Relaxed structures: In0.3125Ga0.6875As0.8125Sb0.1875/Al0.5625Ga0.4375As0.4375Sb0.5625 on InP(001)

Each layer is strained to the substrate's lattice, and an alloy is one quasirandom cell.

A superlattice of the two layers (Al14As30Ga25In9Sb18), relaxed in r2SCAN:
96
Lattice="8.3226 0 0 0 8.3226 0 0 0 35.4933" pbc="T T T"
In 0.047 4.211 0.705
In 0.012 8.269 0.759
In 4.117 4.202 0.912
Ga 4.138 8.267 0.944
As 6.301 4.297 2.313
As 6.193 8.185 2.281
As 2.016 4.192 2.436
As 2.115 8.281 2.359
Ga 1.995 2.06 3.685
In 6.335 2.073 3.676
Ga 6.252 6.246 3.803
Ga 2.071 6.253 3.82
As 0.105 2.067 5.211
Sb 4.069 2.084 5.221
As 4.164 6.239 5.209
As -0.001 6.254 5.193
Ga 0.034 0.001 6.561
Ga 0.039 4.158 6.559
Ga 4.137 4.243 6.667
Ga 4.137 8.241 6.662
As 6.284 0.073 7.909
As 6.277 4.085 7.923
As 2.056 4.184 8.026
As 2.043 8.298 8.012
Ga 2.017 2.072 9.384
Ga 6.314 2.069 9.354
Ga 1.998 6.248 9.388
In 6.316 6.249 9.4
As 8.318 2.088 10.794
Sb 4.175 2.007 10.907
As 0.107 6.234 10.876
Sb 4.053 6.307 10.971
In 0.037 0.002 12.4
In 0.033 4.161 12.429
Ga 4.118 0.003 12.588
In 4.138 4.146 12.643
As 6.192 8.218 13.902
As 2.12 0.014 14.027
As 2.022 4.151 14.144
As 6.305 4.274 14.062
In 6.32 2.03 15.403
Ga 2.018 2.051 15.43
Ga 2.076 6.273 15.448
Ga 6.245 6.303 15.458
As 0.012 6.292 16.825
As 0.104 2.037 16.928
As 4.147 6.283 16.863
Sb 4.079 2.069 16.997
Al 0.032 4.188 18.158
Al 4.15 4.318 18.347
Ga 0.078 8.297 18.291
Ga 4.059 8.208 18.431
Sb 6.317 4.198 19.823
As 2.012 8.274 19.819
Sb 6.285 8.287 19.844
Sb 2.022 4.211 19.86
Al 1.97 1.956 21.253
Ga 6.348 2.083 21.365
Al 1.955 6.37 21.362
Al 6.386 6.239 21.471
As 0.039 2.047 22.795
Sb 4.134 2.056 22.773
As 0.047 6.281 22.899
Sb 4.137 6.281 22.862
Al 0.099 4.138 24.162
Al 0.007 0.03 24.265
Ga 4.172 0.048 24.425
Al 4.029 4.131 24.357
As 2.037 0.034 25.699
As 6.297 0.033 25.711
As 2.004 4.127 25.719
Sb 6.28 4.14 25.726
Al 2.051 6.253 27.011
Ga 1.985 2.064 27.132
Ga 6.264 6.364 27.144
Ga 6.351 1.969 27.225
As 0.038 2.035 28.645
Sb 4.138 2.042 28.643
Sb 4.122 6.286 28.641
Sb 0.034 6.266 28.671
Al 8.322 4.031 30.076
Ga 0.098 0.096 30.162
Al 4.168 4.156 30.177
Ga 4.037 0.012 30.278
As 2.022 0.041 31.699
Sb 6.271 0.025 31.675
Sb 2.051 4.125 31.709
Sb 6.275 4.121 31.729
Al 1.98 6.358 33.119
Al 1.996 1.967 33.237
Ga 6.304 2.044 33.32
Al 6.341 6.26 33.253
As 0.043 6.266 34.585
As 0.015 2.054 34.688
Sb 4.117 6.342 34.678
Sb 4.14 1.97 34.803
